Relaxed structures from a DFT study of the reaction O-Hf(OiPr)3* + H2O → O-Hf(OH)(OiPr)2* + iPrOH (co-reactant's ligand exchange; following O-H* + Hf(OiPr)4 → O-Hf(OiPr)3* + iPrOH; the grafted Hf is bonded to one O and one OH of the surface) on α-cristobalite SiO2(101) with 4.9 single silanols per nm²

They can include metastable forms and reference structures, such as a clean host or a free molecule. Learned potentials proposed many of the starting structures, and made any amorphous part.

A slab (C9H38HfO68Si32), relaxed in r2SCAN+rVV10 with the first 40 atoms held:
148
Lattice="12.8567 0 0 -2.0524 12.6918 0 0 0 27.5" pbc="T T F"
H 7.08 2.814 6
H 3.353 5.987 6
H -0.375 9.16 6
H 8.755 12.333 6
H 1.73 0.184 6.474
H 10.859 3.357 6.474
H 7.132 6.53 6.474
H 3.405 9.703 6.474
O 5.86 1.102 7.332
O 2.133 4.275 7.332
O 11.262 7.448 7.332
O 7.535 10.621 7.332
Si 6.589 2.542 7.355
Si 2.862 5.715 7.355
Si -0.866 8.888 7.355
Si 8.264 12.061 7.355
Si 2.254 0.294 7.843
O 9.266 0.518 7.774
Si 11.383 3.467 7.843
O 5.539 3.691 7.774
Si 7.656 6.64 7.843
O 1.812 6.864 7.774
Si 3.929 9.813 7.843
O 10.942 10.037 7.774
O 0 2.816 7.898
O 9.129 5.989 7.898
O 5.402 9.162 7.898
O 1.675 12.335 7.898
Si 5.232 0.017 8.345
O 2.383 1.84 8.29
Si 1.505 3.19 8.345
O 11.512 5.013 8.29
Si 10.634 6.363 8.345
O 7.785 8.186 8.29
Si 6.907 9.536 8.345
O 4.058 11.358 8.29
O 7.806 2.577 8.414
O 4.078 5.75 8.414
O 0.351 8.923 8.414
O 9.48 12.096 8.414
Si 1.653 8.067 8.85
Si 9.108 1.72 8.854
O 10.407 2.678 8.863
Si 5.377 4.889 8.853
O 6.677 5.849 8.864
O 2.955 9.021 8.865
Si 10.78 11.238 8.855
O -0.775 12.194 8.863
O 5.224 0.682 9.811
O 1.521 3.856 9.808
O 10.653 7.007 9.824
O 6.905 10.171 9.83
O 5.191 4.29 10.342
O 8.946 1.15 10.36
O 1.477 7.494 10.353
O 10.588 10.667 10.355
O 0.09 2.186 11.236
O 9.159 5.384 11.246
O 1.756 11.706 11.243
Si 4.558 0.451 11.261
Si 0.855 3.614 11.251
Si 9.973 6.785 11.264
O 5.458 8.562 11.322
Si 6.255 9.973 11.29
O 3.543 1.653 11.613
O -0.184 4.812 11.572
O 8.975 8.011 11.591
O 5.254 11.195 11.622
Si 9.433 1.393 11.888
Si 5.656 4.508 11.879
Si 1.921 7.7 11.892
Si 11.086 10.884 11.885
O 7.132 3.912 12.147
O -0.303 10.269 12.117
O 10.897 0.791 12.175
O 9.533 2.965 12.237
O 5.778 6.087 12.201
O 3.397 7.114 12.196
O 5.768 0.509 12.336
O 2.032 9.262 12.304
O -1.653 12.45 12.25
Si 12.456 1.15 12.391
O 2.019 3.672 12.363
Si 8.672 4.323 12.377
O 11.126 6.787 12.4
Si 4.958 7.455 12.397
O 7.436 10.004 12.395
Si 1.235 10.694 12.413
Si -0.408 5.915 12.737
Si 8.751 9.13 12.743
Si 5.027 12.362 12.722
O 8.376 0.62 12.847
Si 3.307 2.773 12.775
O 4.61 3.747 12.844
O 0.865 6.912 12.83
O 10.032 10.109 12.847
O -0.131 1.829 13.845
O 8.898 4.989 13.848
O 1.554 11.324 13.832
O 5.217 8.028 13.911
O -0.752 5.178 14.148
H 2.605 9.168 14.11
H 0.791 1.801 14.155
O 2.895 2.111 14.178
H 9.805 4.945 14.181
H 6.146 8.133 14.166
O 8.374 8.4 14.154
O 4.652 11.681 14.161
H -0.349 4.318 14.312
H 8.786 7.55 14.341
H 6.644 2.272 14.549
H 3.549 1.528 14.679
H 3.897 8.935 14.908
H 5.243 11.558 14.922
O 3.006 9.32 14.982
H -0.439 9.714 15.247
H -0.65 12.234 15.29
O 4.656 0.822 15.531
Hf 2.66 11.516 15.548
C 6.689 2.127 15.63
H 7.324 1.263 15.847
H 4.693 2.806 15.985
H 7.153 3.011 16.072
C 5.297 1.913 16.198
C -0.616 9.688 16.326
C -0.826 12.2 16.369
H 11.169 9.553 16.492
H -1.904 12.16 16.542
O 4.308 11.216 16.636
H -0.085 8.832 16.744
H 1.617 0.426 16.813
O 1.267 11.099 16.789
C -0.132 10.982 16.962
H 5.309 8.785 17.13
H 6.818 10.832 17.438
C 5.309 1.675 17.698
H 3.623 8.862 17.68
H 5.922 0.803 17.934
C 4.64 9.194 17.894
C 4.717 10.713 17.892
H -0.324 10.946 18.043
H 4.297 1.499 18.065
H 5.723 2.54 18.221
C 6.121 11.211 18.191
H 6.154 12.302 18.172
H 4.031 11.097 18.663
H 4.942 8.789 18.862
H 6.458 10.872 19.172

A slab (C9H36HfO67Si32), relaxed in r2SCAN+rVV10 with the first 40 atoms held:
145
Lattice="12.8567 0 0 -2.0524 12.6918 0 0 0 27.5" pbc="T T F"
H 7.08 2.814 6
H 3.353 5.987 6
H -0.375 9.16 6
H 8.755 12.333 6
H 1.73 0.184 6.474
H 10.859 3.357 6.474
H 7.132 6.53 6.474
H 3.405 9.703 6.474
O 5.86 1.102 7.332
O 2.133 4.275 7.332
O 11.262 7.448 7.332
O 7.535 10.621 7.332
Si 6.589 2.542 7.355
Si 2.862 5.715 7.355
Si -0.866 8.888 7.355
Si 8.264 12.061 7.355
Si 2.254 0.295 7.843
O 9.267 0.518 7.773
Si 11.383 3.467 7.843
O 5.539 3.691 7.773
Si 7.656 6.64 7.843
O 1.812 6.864 7.773
Si 3.929 9.813 7.843
O 10.941 10.037 7.773
O 0 2.816 7.898
O 9.129 5.989 7.898
O 5.402 9.162 7.898
O 1.675 12.335 7.898
Si 5.232 0.017 8.345
O 2.383 1.84 8.29
Si 1.505 3.19 8.345
O 11.512 5.013 8.29
Si 10.634 6.363 8.345
O 7.785 8.186 8.29
Si 6.907 9.536 8.345
O 4.058 11.358 8.29
O 7.806 2.577 8.414
O 4.078 5.75 8.414
O 0.351 8.923 8.414
O 9.481 12.096 8.414
Si 9.106 1.719 8.853
O 10.406 2.676 8.864
Si 5.379 4.892 8.851
O 6.68 5.85 8.863
Si 1.651 8.063 8.852
O 2.952 9.021 8.863
Si 10.78 11.237 8.853
O -0.776 12.195 8.863
O 5.224 0.684 9.813
O 1.519 3.832 9.823
O 10.651 7 9.827
O 6.919 10.189 9.822
O 5.205 4.31 10.347
O 1.472 7.463 10.341
O 10.589 10.658 10.349
O 8.925 1.143 10.356
O 5.467 8.532 11.237
O 1.722 11.727 11.232
Si 4.546 0.456 11.259
O 0.049 2.189 11.252
Si 0.843 3.602 11.265
O 9.193 5.357 11.267
Si 9.983 6.772 11.271
Si 6.257 9.944 11.267
O 3.549 1.668 11.627
O -0.169 4.82 11.588
O 8.97 7.986 11.599
O 5.235 11.145 11.624
Si 9.403 1.36 11.89
Si 5.671 4.541 11.881
Si 1.943 7.707 11.873
Si 11.083 10.872 11.879
O 3.412 7.094 12.147
O -0.309 10.253 12.117
O 10.868 0.748 12.158
O 7.135 3.922 12.162
O 5.803 6.112 12.227
O 2.064 9.277 12.195
O -1.661 12.443 12.236
O 5.749 0.49 12.348
O 9.512 2.926 12.261
Si 12.42 1.126 12.383
O 1.991 3.628 12.4
Si 8.682 4.303 12.394
O 11.142 6.799 12.401
Si 4.96 7.48 12.369
O 7.422 9.972 12.389
Si 1.241 10.659 12.369
Si -0.385 5.94 12.742
Si 8.747 9.112 12.744
Si 4.997 12.311 12.712
O 8.341 0.579 12.839
Si 3.327 2.794 12.782
O 4.605 3.79 12.831
O 0.885 6.935 12.83
O 10.02 10.102 12.835
O 5.2 8.146 13.835
O 1.551 11.293 13.797
O -0.198 1.784 13.855
O 8.915 4.959 13.87
H 6.115 8.151 14.148
H 0.707 1.741 14.194
O 3.014 2.149 14.226
H 9.83 4.942 14.184
O -0.732 5.22 14.163
O 8.388 8.399 14.166
O 4.592 11.646 14.163
H -0.289 4.388 14.36
H 8.793 7.546 14.353
H 4.943 10.792 14.455
H 6.559 2.081 14.57
H 3.772 1.771 14.75
H -1.026 12.009 14.928
H 2.971 7.96 15.24
Hf 2.518 11.787 15.445
O 5.066 1.019 15.488
H 4.891 3.672 15.519
C 6.169 1.922 15.586
H -0.976 10.367 15.578
H 1.491 8.756 15.814
C -1.208 11.405 15.821
H 7.615 0.375 16.053
C 5.687 3.253 16.136
C 2.413 8.26 16.13
H 10.589 11.474 16.074
H 6.511 3.969 16.157
O 3.592 10.355 16.218
H 1.628 1.296 16.452
C 7.263 1.326 16.455
H 8.116 2.006 16.511
H 5.124 8.194 16.579
O 1.021 11.762 16.625
H 2.138 7.362 16.688
C 3.264 9.194 16.977
C -0.342 11.9 16.967
H 5.308 3.122 17.153
C 1.427 0.66 17.317
C 4.548 8.532 17.442
H 6.886 1.161 17.468
H 0.384 0.791 17.613
H 2.684 9.514 17.854
H -0.522 11.275 17.852
H 5.154 9.235 18.015
H 2.068 0.989 18.136
H 4.329 7.668 18.072

A slab (C9H36HfO67Si32), relaxed in r2SCAN+rVV10 with the first 40 atoms held:
145
Lattice="12.8567 0 0 -2.0524 12.6918 0 0 0 27.5" pbc="T T F"
H 7.08 2.814 6
H 3.353 5.987 6
H -0.375 9.16 6
H 8.755 12.333 6
H 1.73 0.184 6.474
H 10.859 3.357 6.474
H 7.132 6.53 6.474
H 3.405 9.703 6.474
O 5.86 1.102 7.332
O 2.133 4.275 7.332
O 11.262 7.448 7.332
O 7.535 10.621 7.332
Si 6.589 2.542 7.355
Si 2.862 5.715 7.355
Si -0.866 8.888 7.355
Si 8.264 12.061 7.355
Si 2.254 0.294 7.843
O 9.266 0.518 7.774
Si 11.383 3.467 7.843
O 5.539 3.691 7.774
Si 7.656 6.64 7.843
O 1.812 6.864 7.774
Si 3.929 9.813 7.843
O 10.942 10.037 7.774
O 0 2.816 7.898
O 9.129 5.989 7.898
O 5.402 9.162 7.898
O 1.675 12.335 7.898
Si 5.232 0.017 8.345
O 2.383 1.84 8.29
Si 1.505 3.19 8.345
O 11.512 5.013 8.29
Si 10.634 6.363 8.345
O 7.785 8.186 8.29
Si 6.907 9.536 8.345
O 4.058 11.358 8.29
O 7.806 2.577 8.414
O 4.078 5.75 8.414
O 0.351 8.923 8.414
O 9.48 12.096 8.414
Si 1.648 8.062 8.846
Si 10.779 11.239 8.848
Si 9.107 1.719 8.852
O 10.407 2.676 8.864
Si 5.377 4.894 8.855
O 6.681 5.847 8.863
O 2.952 9.018 8.866
O -0.774 12.193 8.864
O 5.258 0.681 9.817
O 1.542 3.825 9.827
O 10.637 6.996 9.831
O 6.931 10.157 9.835
O 1.432 7.451 10.324
O 10.57 10.66 10.338
O 8.942 1.133 10.351
O 5.183 4.339 10.359
O 0.1 2.15 11.236
O 1.783 11.664 11.165
Si 4.591 0.402 11.257
Si 0.887 3.565 11.274
O 9.228 5.335 11.294
Si 10.004 6.756 11.295
O 5.51 8.476 11.275
Si 6.303 9.885 11.291
O -0.131 4.769 11.62
O 5.272 11.085 11.646
O 3.581 1.59 11.655
O 8.993 7.959 11.663
Si 1.948 7.653 11.842
Si 9.442 1.344 11.878
Si 5.678 4.523 11.892
Si -1.746 10.854 11.851
O 3.414 7.015 12.044
O -0.28 10.205 12.009
O 10.91 0.73 12.136
O 7.146 3.885 12.093
O 2.104 9.222 12.185
O -1.604 12.418 12.232
O 9.531 2.904 12.264
O 5.798 6.077 12.32
Si 1.262 10.601 12.28
O 5.775 0.402 12.369
Si 12.464 1.096 12.37
O 2.037 3.565 12.41
Si 8.681 4.273 12.395
O 11.19 6.768 12.394
Si 4.934 7.44 12.391
O 7.464 9.926 12.413
Si 5.056 12.27 12.713
O 8.391 0.542 12.824
Si 3.367 2.727 12.801
O 4.642 3.723 12.841
Si -0.356 5.9 12.759
O 0.916 6.899 12.834
Si 8.812 9.104 12.803
O 10.078 10.104 12.837
O 1.531 11.261 13.713
O -0.158 1.756 13.843
O 8.804 4.892 13.889
O 5.143 8.094 13.857
H 0.752 1.722 14.174
O 3.048 2.078 14.245
H 9.689 5.101 14.211
O -0.675 5.197 14.191
O 4.712 11.592 14.189
H -0.347 4.301 14.325
O 8.682 8.489 14.293
H 4.485 8.619 14.353
H 7.927 7.919 14.463
H 5.231 10.826 14.469
H 6.321 2.587 14.578
H 3.731 1.535 14.707
H -0.921 11.569 15.098
H 7.496 1.452 15.267
H 2.961 7.135 15.26
Hf 2.597 11.371 15.335
C 6.734 2.197 15.509
H -0.859 9.843 15.489
O 4.91 0.618 15.612
H 1.556 8.113 15.719
O 3.681 9.714 15.687
C -1.053 10.836 15.899
H 7.218 3.022 16.034
C 2.476 7.657 16.089
H 10.764 10.871 16.228
C 5.64 1.583 16.365
H 5.232 7.611 16.392
O 1.232 11.01 16.619
H 4.928 2.368 16.652
C 3.396 8.711 16.681
H 1.903 0.592 16.816
H 2.208 6.913 16.842
C -0.111 11.145 17.05
C 4.701 8.129 17.193
H 6.901 0.14 17.346
H 2.872 9.202 17.51
C 6.188 0.925 17.62
H 5.344 8.918 17.585
C -0.32 12.544 17.603
H -0.267 10.411 17.852
H 4.507 7.413 17.995
H -1.339 12.664 17.977
H 5.382 0.481 18.207
H 6.714 1.647 18.247
H 2.428 0.052 18.419

A slab (C9H36HfO67Si32), relaxed in r2SCAN+rVV10 with the first 40 atoms held:
145
Lattice="12.8567 0 0 -2.0524 12.6918 0 0 0 27.5" pbc="T T F"
H 7.08 2.814 6
H 3.353 5.987 6
H -0.375 9.16 6
H 8.755 12.333 6
H 1.73 0.184 6.474
H 10.859 3.357 6.474
H 7.132 6.53 6.474
H 3.405 9.703 6.474
O 5.86 1.102 7.332
O 2.133 4.275 7.332
O 11.262 7.448 7.332
O 7.535 10.621 7.332
Si 6.589 2.542 7.355
Si 2.862 5.715 7.355
Si -0.866 8.888 7.355
Si 8.264 12.061 7.355
Si 2.254 0.294 7.843
O 9.266 0.518 7.774
Si 11.383 3.467 7.843
O 5.539 3.691 7.774
Si 7.656 6.64 7.843
O 1.812 6.864 7.774
Si 3.929 9.813 7.843
O 10.942 10.037 7.774
O 0 2.816 7.898
O 9.129 5.989 7.898
O 5.402 9.162 7.898
O 1.675 12.335 7.898
Si 5.232 0.017 8.345
O 2.383 1.84 8.29
Si 1.505 3.19 8.345
O 11.512 5.013 8.29
Si 10.634 6.363 8.345
O 7.785 8.186 8.29
Si 6.907 9.536 8.345
O 4.058 11.358 8.29
O 7.806 2.577 8.414
O 4.078 5.75 8.414
O 0.351 8.923 8.414
O 9.48 12.096 8.414
Si 9.106 1.719 8.853
O 10.407 2.676 8.865
Si 5.378 4.892 8.851
O 6.679 5.849 8.863
Si 1.651 8.062 8.852
O 2.951 9.022 8.863
Si 10.78 11.238 8.853
O -0.775 12.194 8.864
O 5.226 0.68 9.816
O 1.526 3.837 9.82
O 10.657 7.004 9.825
O 6.913 10.192 9.822
O 5.199 4.305 10.345
O 1.475 7.452 10.338
O 8.926 1.146 10.356
O 10.581 10.666 10.351
O 0.08 2.174 11.241
O 5.47 8.528 11.232
O 1.729 11.724 11.239
Si 4.557 0.452 11.266
Si 0.858 3.596 11.263
O 9.206 5.347 11.251
Si 9.992 6.764 11.268
Si 6.257 9.94 11.271
O 3.56 1.663 11.639
O -0.168 4.803 11.589
O 8.976 7.973 11.602
O 5.234 11.134 11.65
Si 9.411 1.357 11.889
Si 5.676 4.535 11.875
Si 1.948 7.692 11.87
Si 11.081 10.869 11.881
O 10.881 0.752 12.145
O 7.144 3.919 12.142
O 3.42 7.086 12.148
O -0.31 10.244 12.101
O 5.812 6.106 12.215
O 2.066 9.264 12.183
O 9.517 2.922 12.269
O -1.657 12.435 12.26
O 5.758 0.484 12.356
Si 12.432 1.128 12.38
O 2.01 3.637 12.392
Si 8.688 4.301 12.383
O 11.15 6.788 12.398
Si 4.968 7.472 12.363
O 7.43 9.962 12.386
Si 1.241 10.643 12.357
Si -0.38 5.924 12.74
Si 8.752 9.101 12.744
Si 5.004 12.309 12.733
O 8.359 0.565 12.837
Si 3.336 2.794 12.79
O 4.621 3.784 12.839
O 0.891 6.921 12.827
O 10.026 10.092 12.839
O -0.194 1.812 13.841
O 5.218 8.132 13.831
O 1.537 11.255 13.799
O 8.917 4.977 13.851
H 6.137 8.149 14.132
H 0.706 1.754 14.194
O 2.994 2.157 14.229
H 9.828 4.946 14.176
O -0.725 5.202 14.161
O 8.395 8.386 14.166
O 4.599 11.666 14.195
H -0.315 4.348 14.333
H 8.777 7.517 14.333
H 6.522 2.567 14.482
H 4.988 10.844 14.526
H 3.698 1.681 14.745
H -0.866 12.206 14.991
H 7.523 1.424 15.396
H 3.314 7.749 15.393
H -0.664 9.712 15.399
C 6.83 2.263 15.484
Hf 2.498 11.629 15.475
O 4.856 0.886 15.618
H 7.357 3.101 15.945
H 1.772 8.454 15.92
C -1.058 12.363 16.056
O 3.701 10.269 16.196
H 10.719 12.357 16.214
H 1.385 0.652 16.341
C 5.622 1.869 16.314
C 2.734 8.065 16.262
H 4.97 2.745 16.435
C -0.865 9.887 16.46
H 10.916 9.798 16.623
H 5.446 8.299 16.66
O 1.027 11.35 16.666
H 2.541 7.193 16.892
C -0.373 11.268 16.858
H -0.359 9.116 17.043
C 3.499 9.131 17.03
C 4.849 8.634 17.511
H 6.642 0.453 17.576
C 6.004 1.337 17.683
H 2.899 9.449 17.895
H -0.564 11.425 17.928
H 5.389 9.429 18.026
H 4.728 7.795 18.199
H 5.114 1.058 18.251
H 6.557 2.085 18.252

A slab (C6H30HfO67Si32), relaxed in r2SCAN+rVV10 with the first 40 atoms held:
136
Lattice="12.8567 0 0 -2.0524 12.6918 0 0 0 27.5" pbc="T T F"
H 7.08 2.814 6
H 3.353 5.987 6
H -0.375 9.16 6
H 8.755 12.333 6
H 1.73 0.184 6.474
H 10.859 3.357 6.474
H 7.132 6.53 6.474
H 3.405 9.703 6.474
O 5.86 1.102 7.332
O 2.133 4.275 7.332
O 11.262 7.448 7.332
O 7.535 10.621 7.332
Si 6.589 2.542 7.355
Si 2.862 5.715 7.355
Si -0.866 8.888 7.355
Si 8.264 12.061 7.355
Si 2.254 0.295 7.843
O 9.267 0.518 7.773
Si 11.383 3.467 7.843
O 5.539 3.691 7.773
Si 7.656 6.64 7.843
O 1.812 6.864 7.773
Si 3.929 9.813 7.843
O 10.941 10.037 7.773
O 0 2.816 7.898
O 9.129 5.989 7.898
O 5.402 9.162 7.898
O 1.675 12.335 7.898
Si 5.232 0.017 8.345
O 2.383 1.84 8.29
Si 1.505 3.19 8.345
O 11.512 5.013 8.29
Si 10.634 6.363 8.345
O 7.785 8.186 8.29
Si 6.907 9.536 8.345
O 4.058 11.358 8.29
O 7.806 2.577 8.414
O 4.078 5.75 8.414
O 0.351 8.923 8.414
O 9.481 12.096 8.414
Si 9.106 1.719 8.852
O 10.407 2.676 8.864
Si 5.379 4.893 8.851
O 6.68 5.85 8.863
Si 1.65 8.063 8.851
O 2.952 9.02 8.863
Si 10.782 11.237 8.854
O -0.776 12.197 8.862
O 5.219 0.677 9.816
O 1.519 3.838 9.82
O 10.648 7.002 9.826
O 6.918 10.182 9.825
O 5.205 4.315 10.349
O 1.458 7.458 10.335
O 8.926 1.143 10.354
O 10.609 10.66 10.354
O 0.043 2.199 11.244
Si 4.543 0.464 11.264
Si 0.835 3.612 11.257
O 9.174 5.375 11.268
Si 9.974 6.784 11.269
O 5.455 8.544 11.257
Si 6.253 9.949 11.272
O 1.716 11.738 11.265
O 3.549 1.682 11.62
O -0.181 4.828 11.575
O 8.971 8.006 11.594
O 5.239 11.163 11.616
Si 9.404 1.372 11.886
Si 5.666 4.551 11.883
Si 1.934 7.701 11.865
Si 11.09 10.885 11.889
O 3.402 7.082 12.124
O 10.867 0.76 12.162
O 9.511 2.94 12.246
O 7.128 3.929 12.171
O 5.799 6.121 12.231
O 2.06 9.272 12.18
O -0.305 10.272 12.163
O -1.659 12.459 12.235
O 5.749 0.504 12.351
Si 12.419 1.14 12.38
O 1.982 3.641 12.393
Si 8.676 4.314 12.393
O 11.131 6.804 12.401
Si 4.941 7.481 12.377
O 7.416 9.981 12.397
Si 1.254 10.657 12.398
Si -0.396 5.942 12.734
Si 8.747 9.126 12.746
Si 5 12.326 12.706
O 8.342 0.595 12.839
Si 3.317 2.807 12.774
O 4.595 3.801 12.832
O 0.875 6.936 12.825
O 10.015 10.123 12.835
O -0.195 1.805 13.848
O 1.607 11.257 13.833
O 8.917 4.959 13.872
O 5.144 8.135 13.853
H 0.712 1.765 14.184
O 2.992 2.156 14.214
H 9.835 4.945 14.178
O -0.742 5.211 14.15
H 6.044 8.126 14.201
O 8.406 8.409 14.168
O 4.597 11.661 14.159
H -0.311 4.369 14.332
H 8.818 7.558 14.349
H 6.451 2.188 14.473
H 5.022 10.863 14.501
H 3.748 1.779 14.741
H -0.975 12.06 14.923
O 5.061 1.06 15.467
C 6.133 2.008 15.51
Hf 2.562 11.826 15.469
H 4.768 3.691 15.553
H -0.928 10.419 15.575
C -1.164 11.457 15.814
H 7.665 0.519 15.884
C 5.63 3.313 16.102
H 6.417 4.068 16.058
H 10.631 11.526 16.058
C 7.301 1.455 16.306
H 8.125 2.17 16.306
O 3.761 10.536 16.34
H 1.664 1.353 16.454
O 1.058 11.821 16.636
C -0.308 11.956 16.967
H 5.343 3.164 17.145
H 3.569 9.945 17.068
C 1.455 0.714 17.316
H 6.998 1.278 17.341
H 0.409 0.844 17.6
H -0.493 11.331 17.851
H 2.086 1.043 18.142

A slab (C6H30HfO67Si32), relaxed in r2SCAN+rVV10 with the first 40 atoms held:
136
Lattice="12.8567 0 0 -2.0524 12.6918 0 0 0 27.5" pbc="T T F"
H 7.08 2.814 6
H 3.353 5.987 6
H -0.375 9.16 6
H 8.755 12.333 6
H 1.73 0.184 6.474
H 10.859 3.357 6.474
H 7.132 6.53 6.474
H 3.405 9.703 6.474
O 5.86 1.102 7.332
O 2.133 4.275 7.332
O 11.262 7.448 7.332
O 7.535 10.621 7.332
Si 6.589 2.542 7.355
Si 2.862 5.715 7.355
Si -0.866 8.888 7.355
Si 8.264 12.061 7.355
Si 2.254 0.295 7.843
O 9.267 0.518 7.773
Si 11.383 3.467 7.843
O 5.539 3.691 7.773
Si 7.656 6.64 7.843
O 1.812 6.864 7.773
Si 3.929 9.813 7.843
O 10.941 10.037 7.773
O 0 2.816 7.898
O 9.129 5.989 7.898
O 5.402 9.162 7.898
O 1.675 12.335 7.898
Si 5.232 0.017 8.345
O 2.383 1.84 8.29
Si 1.505 3.19 8.345
O 11.512 5.013 8.29
Si 10.634 6.363 8.345
O 7.785 8.186 8.29
Si 6.907 9.536 8.345
O 4.058 11.358 8.29
O 7.806 2.577 8.414
O 4.078 5.75 8.414
O 0.351 8.923 8.414
O 9.481 12.096 8.414
Si 9.108 1.72 8.849
Si 1.648 8.063 8.848
Si 10.78 11.238 8.849
O 10.407 2.677 8.863
Si 5.377 4.893 8.855
O 6.681 5.847 8.863
O 2.952 9.019 8.865
O -0.774 12.193 8.863
O 5.255 0.681 9.816
O 1.539 3.831 9.824
O 10.631 7.001 9.829
O 6.929 10.148 9.837
O 8.944 1.133 10.348
O 1.437 7.459 10.329
O 10.578 10.663 10.342
O 5.186 4.334 10.359
O 0.076 2.179 11.236
O 1.77 11.686 11.189
Si 4.579 0.423 11.255
Si 0.872 3.589 11.267
O 9.191 5.378 11.302
Si 9.989 6.787 11.293
O 5.481 8.514 11.321
Si 6.293 9.91 11.296
O 3.57 1.619 11.631
O -0.138 4.802 11.601
O 8.994 8.007 11.648
O 5.283 11.139 11.615
Si 9.441 1.374 11.872
Si 5.672 4.53 11.893
Si 1.941 7.67 11.852
Si -1.751 10.876 11.858
O -0.287 10.23 12.043
O 7.137 3.89 12.11
O 3.404 7.031 12.07
O 10.9 0.75 12.15
O 9.54 2.939 12.225
O 2.094 9.241 12.19
O -1.61 12.445 12.219
O 5.793 6.088 12.301
Si 1.257 10.621 12.307
O 5.765 0.438 12.366
Si 12.455 1.12 12.372
O 2.021 3.586 12.404
Si 8.672 4.295 12.395
O 11.174 6.789 12.392
Si 4.926 7.447 12.42
O 7.451 9.96 12.42
Si 5.055 12.312 12.691
O 8.375 0.6 12.826
Si 3.35 2.745 12.786
O 4.627 3.739 12.842
Si -0.37 5.921 12.752
O 0.9 6.922 12.838
Si 8.801 9.136 12.803
O 10.065 10.139 12.845
O 1.539 11.273 13.742
O -0.157 1.776 13.844
O 8.809 4.883 13.899
O 5.152 8.047 13.905
H 0.753 1.739 14.173
O 3.025 2.075 14.221
H 9.694 5.103 14.213
O -0.696 5.201 14.174
O 4.72 11.616 14.159
H -0.36 4.308 14.306
O 8.664 8.504 14.283
H 4.518 8.593 14.409
H 5.238 10.845 14.428
H 7.876 7.983 14.464
H 3.735 1.59 14.705
H 6.642 1.76 14.855
H -0.883 11.765 15.246
Hf 2.64 11.448 15.337
O 5.021 0.698 15.53
H 4.891 3.376 15.553
O 3.748 9.778 15.641
H -0.899 10.063 15.731
C 6.102 1.595 15.798
C -1.012 11.086 16.093
C 5.558 2.925 16.287
H 3.478 9.167 16.331
H 7.438 0.019 16.461
H 6.38 3.621 16.465
H 10.829 11.203 16.475
O 1.316 11.168 16.674
H 2.115 0.832 16.828
C 7.043 0.973 16.816
H 7.892 1.631 17.009
H 5.008 2.784 17.22
C 0.008 11.399 17.175
C 1.96 0.142 17.662
H 6.513 0.81 17.758
H -0.138 10.716 18.021
H 0.976 0.335 18.093
H 2.719 0.346 18.419

A slab (C6H30HfO67Si32), relaxed in r2SCAN+rVV10 with the first 40 atoms held:
136
Lattice="12.8567 0 0 -2.0524 12.6918 0 0 0 27.5" pbc="T T F"
H 7.08 2.814 6
H 3.353 5.987 6
H -0.375 9.16 6
H 8.755 12.333 6
H 1.73 0.184 6.474
H 10.859 3.357 6.474
H 7.132 6.53 6.474
H 3.405 9.703 6.474
O 5.86 1.102 7.332
O 2.133 4.275 7.332
O 11.262 7.448 7.332
O 7.535 10.621 7.332
Si 6.589 2.542 7.355
Si 2.862 5.715 7.355
Si -0.866 8.888 7.355
Si 8.264 12.061 7.355
Si 2.254 0.295 7.843
O 9.267 0.518 7.773
Si 11.383 3.467 7.843
O 5.539 3.691 7.773
Si 7.656 6.64 7.843
O 1.812 6.864 7.773
Si 3.929 9.813 7.843
O 10.941 10.037 7.773
O 0 2.816 7.898
O 9.129 5.989 7.898
O 5.402 9.162 7.898
O 1.675 12.335 7.898
Si 5.232 0.017 8.345
O 2.383 1.84 8.29
Si 1.505 3.19 8.345
O 11.512 5.013 8.29
Si 10.634 6.363 8.345
O 7.785 8.186 8.29
Si 6.907 9.536 8.345
O 4.058 11.358 8.29
O 7.806 2.577 8.414
O 4.078 5.75 8.414
O 0.351 8.923 8.414
O 9.481 12.096 8.414
Si 5.379 4.892 8.85
Si 9.106 1.719 8.853
O 10.407 2.675 8.865
O 6.68 5.85 8.863
Si 1.651 8.062 8.85
O 2.951 9.021 8.863
Si 10.779 11.238 8.852
O -0.776 12.193 8.864
O 5.232 0.691 9.812
O 1.523 3.82 9.828
O 10.662 7.003 9.824
O 6.914 10.188 9.824
O 5.201 4.313 10.346
O 1.471 7.448 10.333
O 10.574 10.662 10.348
O 8.923 1.144 10.357
O 9.221 5.332 11.242
O 5.485 8.512 11.239
O 1.731 11.711 11.183
Si 4.552 0.442 11.253
O 0.068 2.164 11.262
Si 0.857 3.58 11.274
Si 9.998 6.753 11.267
Si 6.269 9.926 11.276
O 3.553 1.644 11.647
O -0.16 4.794 11.601
O 8.974 7.955 11.604
O 5.241 11.113 11.664
Si 9.405 1.35 11.891
Si 5.681 4.531 11.877
Si 1.949 7.69 11.862
Si 11.083 10.854 11.875
O 10.869 0.731 12.149
O 7.151 3.914 12.133
O 3.42 7.08 12.134
O -0.303 10.235 12.075
O 5.812 6.098 12.241
O 2.073 9.263 12.169
O 9.522 2.912 12.275
Si 1.246 10.644 12.317
O -1.662 12.419 12.264
O 5.748 0.458 12.352
Si 12.421 1.107 12.39
O 2.007 3.608 12.406
Si 8.695 4.295 12.377
O 11.155 6.78 12.398
Si 4.965 7.465 12.369
O 7.443 9.952 12.388
Si -0.373 5.922 12.745
Si 8.76 9.082 12.748
Si 5 12.295 12.732
O 8.341 0.57 12.841
Si 3.345 2.78 12.798
O 4.628 3.77 12.832
O 0.896 6.922 12.824
O 10.039 10.067 12.836
O 1.552 11.295 13.738
O 8.915 4.977 13.843
O 5.19 8.138 13.837
O -0.218 1.769 13.863
H 0.672 1.703 14.237
H 9.821 4.94 14.182
O -0.713 5.213 14.173
H 6.099 8.126 14.167
O 8.407 8.371 14.17
O 4.597 11.662 14.206
O 3.046 2.153 14.251
H 8.776 7.496 14.332
H -0.289 4.369 14.359
H 4.961 10.813 14.49
H 3.815 1.844 14.799
H 2.869 7.99 15.097
H -0.73 12.187 15.069
Hf 2.442 11.789 15.417
H 5.911 1.427 15.516
H 1.352 8.796 15.55
O 5.046 1.018 15.562
C 2.224 8.261 15.936
H -0.93 9.896 15.958
C -0.593 12.019 16.15
O 3.395 10.337 16.281
H 10.47 10.83 16.325
H 1.87 7.344 16.411
O 0.797 11.868 16.39
C -1.318 10.741 16.531
H 1.525 1.426 16.635
H 4.884 8.145 16.621
H -0.103 0.719 16.687
C 0.951 0.539 16.91
C 2.996 9.125 16.92
C 4.229 8.419 17.451
H -1.18 10.534 17.595
H 2.339 9.39 17.76
H 1.061 0.381 17.984
H 3.949 7.508 17.984
H 4.779 9.066 18.135
